Relaxed structures from a DFT study of a free-standing (111) film of 5 cation layers cut from polar orthorhombic (Pca21) Hf0.5Zr0.5O2; polar axis c, Hf and Zr in alternate planes, with 3 NH3 taken up on each face per 45 Å² cell

They can include metastable forms, forms that only their symmetry keeps from distorting, and reference structures, such as a clean host or a free molecule. Many lattices were held, and may come from another functional. Learned potentials proposed many of the starting structures, and made any amorphous part.

A film (18 H, 10 Hf, 6 N, 40 O and 10 Zr atoms), relaxed in r2SCAN+rVV10:
84
Lattice="7.1419 0 0 3.5415 6.3552 0 0 0 32.1" pbc="T T F"
H 8.066 2.244 7.012
H 2.568 2.197 7.074
H 4.998 1.425 7.361
H 6.997 5.001 7.398
N 1.731 2.404 7.605
H 5.902 3.848 7.843
H 6.532 1.067 7.926
H 8.921 3.405 7.868
N 5.534 1.007 8.11
N 6.336 4.724 8.114
H 8.896 6.327 8.217
H 5.585 5.433 8.258
O 8.959 4.92 8.955
O 4.519 6.308 9.244
O 3.614 2.719 9.391
O 7.102 2.528 9.81
Zr 1.877 1.629 9.975
Hf 7.369 4.569 10.244
Zr 3.431 4.866 10.242
Hf 5.226 1.868 10.287
O 3.578 0.308 10.543
O 5.343 4.089 10.79
O 9.02 3.601 11.053
O 6.256 0.195 11.255
O 1.599 1.305 12.051
O 4.542 2.135 12.178
O 7.257 4.687 12.389
O 3.431 4.565 12.838
Zr 3.526 0.443 12.877
Hf 8.865 3.3 13.113
Zr 5.435 3.786 13.061
Hf 7.161 0.287 13.2
O 6.988 2.338 13.636
O 5.444 5.786 13.818
O 5.202 0.177 13.928
O 2.872 2.05 14.212
O 8.259 4.091 14.94
O 5.14 3.485 15.063
O 7.247 0.265 15.345
Zr 7.056 2.503 15.902
Zr 8.927 5.731 16.003
O 3.382 0.16 16.063
Hf 5.235 5.395 16.087
Hf 3.604 2.272 16.167
O 5.454 1.448 16.736
O 3.373 4.309 16.657
O 1.616 2.15 16.838
O 6.492 4.086 17.15
O 4.627 6.071 17.926
O 8.724 5.499 18.049
O 3.663 2.28 18.31
Zr 1.813 1.361 18.934
Zr 3.45 4.495 18.86
O 6.933 2.162 18.973
Hf 5.236 1.055 19.076
Hf 7.167 4.289 19.144
O 6.913 6.311 19.583
O 9.001 3.425 19.709
O 5.182 4.137 19.807
O 9.999 6.076 20.157
O 1.546 1.106 20.931
O 4.56 1.765 20.883
O 7.259 4.328 21.309
Zr 3.435 0.158 21.843
Hf 8.764 2.923 21.944
Zr 5.361 3.441 21.877
O 3.275 4.137 22.033
Hf 10.6 6.3 22.13
O 6.863 2.052 22.432
O 5.341 5.423 22.572
O 8.693 6.238 22.849
O 2.688 1.608 23.13
H 3.889 2.328 23.883
H 8.502 4.878 23.866
N 4.807 2.823 24.106
N 8.356 3.862 24.054
H 1.358 0.83 24.24
H 5.453 2.109 24.422
H 7.42 3.705 24.411
N 0.512 0.275 24.465
H 9.029 3.504 24.72
H 4.667 3.519 24.827
H 4.371 5.792 24.936
H 7.047 0.793 25.088

A film (18 H, 10 Hf, 6 N, 40 O and 10 Zr atoms), relaxed in r2SCAN+rVV10:
84
Lattice="7.1419 0 0 3.5415 6.3552 0 0 0 32.1" pbc="T T F"
H 8.05 2.232 7.005
H 2.553 2.186 7.066
H 4.981 1.424 7.354
H 6.985 4.993 7.39
N 1.715 2.394 7.596
H 5.887 3.843 7.834
H 6.515 1.062 7.92
H 8.904 3.396 7.857
N 5.516 1.003 8.102
N 6.322 4.719 8.104
H 5.571 5.428 8.246
H 8.877 6.324 8.207
O 8.942 4.914 8.945
O 4.505 6.303 9.232
O 3.596 2.714 9.384
O 7.085 2.523 9.799
Zr 1.859 1.624 9.967
Hf 7.351 4.565 10.236
Zr 3.414 4.861 10.228
Hf 5.21 1.864 10.28
O 3.562 0.303 10.537
O 5.326 4.083 10.781
O 9.002 3.6 11.046
O 6.244 0.191 11.244
O 1.582 1.305 12.045
O 4.528 2.13 12.172
O 7.237 4.683 12.384
O 3.414 4.561 12.832
Zr 3.508 0.44 12.875
Hf 8.848 3.3 13.107
Zr 5.415 3.782 13.056
Hf 7.142 0.283 13.191
O 6.972 2.335 13.633
O 5.423 5.785 13.811
O 5.186 0.173 13.92
O 2.857 2.05 14.207
O 8.247 4.088 14.937
O 5.122 3.487 15.057
O 7.228 0.263 15.343
Zr 7.041 2.497 15.891
Zr 8.907 5.731 16.005
O 3.365 0.159 16.05
Hf 5.217 5.396 16.08
Hf 3.583 2.273 16.164
O 5.434 1.456 16.73
O 3.361 4.308 16.662
O 1.597 2.15 16.836
O 6.481 4.084 17.139
O 4.63 6.071 17.925
O 8.706 5.517 18.046
O 3.635 2.265 18.313
Zr 1.793 1.365 18.94
Zr 3.441 4.497 18.863
O 6.927 2.151 18.965
Hf 5.221 1.065 19.082
Hf 7.124 4.276 19.126
O 6.902 6.296 19.589
O 8.97 3.448 19.703
O 5.159 4.12 19.797
O 10.013 6.086 20.148
O 4.559 1.75 20.897
O 1.601 1.162 20.96
O 7.225 4.313 21.317
Zr 3.437 0.102 21.785
Hf 8.715 2.976 21.926
Zr 5.315 3.416 21.985
O 3.246 4.116 22.047
Hf 10.568 6.306 22.131
O 6.864 2.014 22.421
O 5.311 5.47 22.509
O 8.657 6.198 22.821
O 2.723 1.619 23.196
H 3.504 2.079 23.629
H 8.422 4.838 23.925
N 4.942 2.986 24.101
N 8.255 3.825 24.058
H 7.286 3.666 24.338
H 1.234 0.769 24.377
N 0.417 0.158 24.471
H 5.425 2.227 24.566
H 8.875 3.445 24.763
H 4.446 3.53 24.798
H 4.299 5.643 24.863
H 6.879 0.574 25.095

A film (18 H, 10 Hf, 6 N, 40 O and 10 Zr atoms), relaxed in r2SCAN+rVV10:
84
Lattice="7.1419 0 0 3.5415 6.3552 0 0 0 32.1" pbc="T T F"
H 8.057 2.24 7.006
H 2.559 2.193 7.067
H 4.993 1.439 7.354
H 6.992 5.008 7.39
N 1.722 2.402 7.597
H 5.893 3.858 7.833
H 6.523 1.071 7.926
H 8.912 3.404 7.856
N 5.524 1.015 8.104
N 6.328 4.734 8.104
H 5.577 5.443 8.246
H 8.881 6.336 8.207
O 8.948 4.926 8.947
O 4.511 6.316 9.238
O 3.601 2.725 9.388
O 7.091 2.536 9.798
Zr 1.864 1.637 9.973
Hf 7.357 4.578 10.238
Zr 3.42 4.874 10.232
Hf 5.216 1.876 10.283
O 3.568 0.316 10.541
O 5.332 4.094 10.783
O 9.007 3.613 11.05
O 6.25 0.204 11.248
O 1.588 1.318 12.049
O 4.535 2.142 12.175
O 7.241 4.695 12.386
O 3.42 4.573 12.834
Zr 3.514 0.453 12.878
Hf 8.852 3.312 13.111
Zr 5.421 3.795 13.061
Hf 7.148 0.295 13.196
O 6.977 2.347 13.638
O 5.429 5.798 13.815
O 5.192 0.184 13.924
O 2.864 2.064 14.21
O 8.253 4.101 14.941
O 5.127 3.5 15.062
O 7.233 0.275 15.348
Zr 7.045 2.509 15.896
Zr 8.911 5.744 16.011
O 3.37 0.172 16.055
Hf 5.221 5.409 16.085
Hf 3.587 2.285 16.168
O 5.439 1.469 16.734
O 3.365 4.321 16.667
O 1.602 2.162 16.841
O 6.486 4.097 17.143
O 4.634 6.084 17.93
O 8.71 5.53 18.051
O 3.639 2.278 18.317
Zr 1.797 1.378 18.946
Zr 3.445 4.51 18.868
O 6.93 2.164 18.971
Hf 5.224 1.078 19.088
Hf 7.127 4.289 19.131
O 6.905 6.309 19.594
O 8.973 3.46 19.708
O 5.162 4.132 19.802
O 10.016 6.099 20.154
O 4.56 1.763 20.903
O 1.603 1.174 20.965
O 7.227 4.326 21.322
Zr 3.438 0.114 21.791
Hf 8.717 2.988 21.931
Zr 5.317 3.428 21.991
O 3.248 4.129 22.052
Hf 10.57 6.318 22.137
O 6.865 2.027 22.425
O 5.313 5.482 22.519
O 8.658 6.211 22.826
O 2.724 1.633 23.201
H 3.505 2.093 23.635
H 8.423 4.851 23.928
N 4.941 2.997 24.106
N 8.256 3.837 24.062
H 7.287 3.678 24.343
H 1.238 0.787 24.378
N 0.417 0.181 24.477
H 5.422 2.24 24.575
H 4.451 3.549 24.801
H 8.877 3.458 24.767
H 4.293 5.668 24.881
H 6.879 0.608 25.094
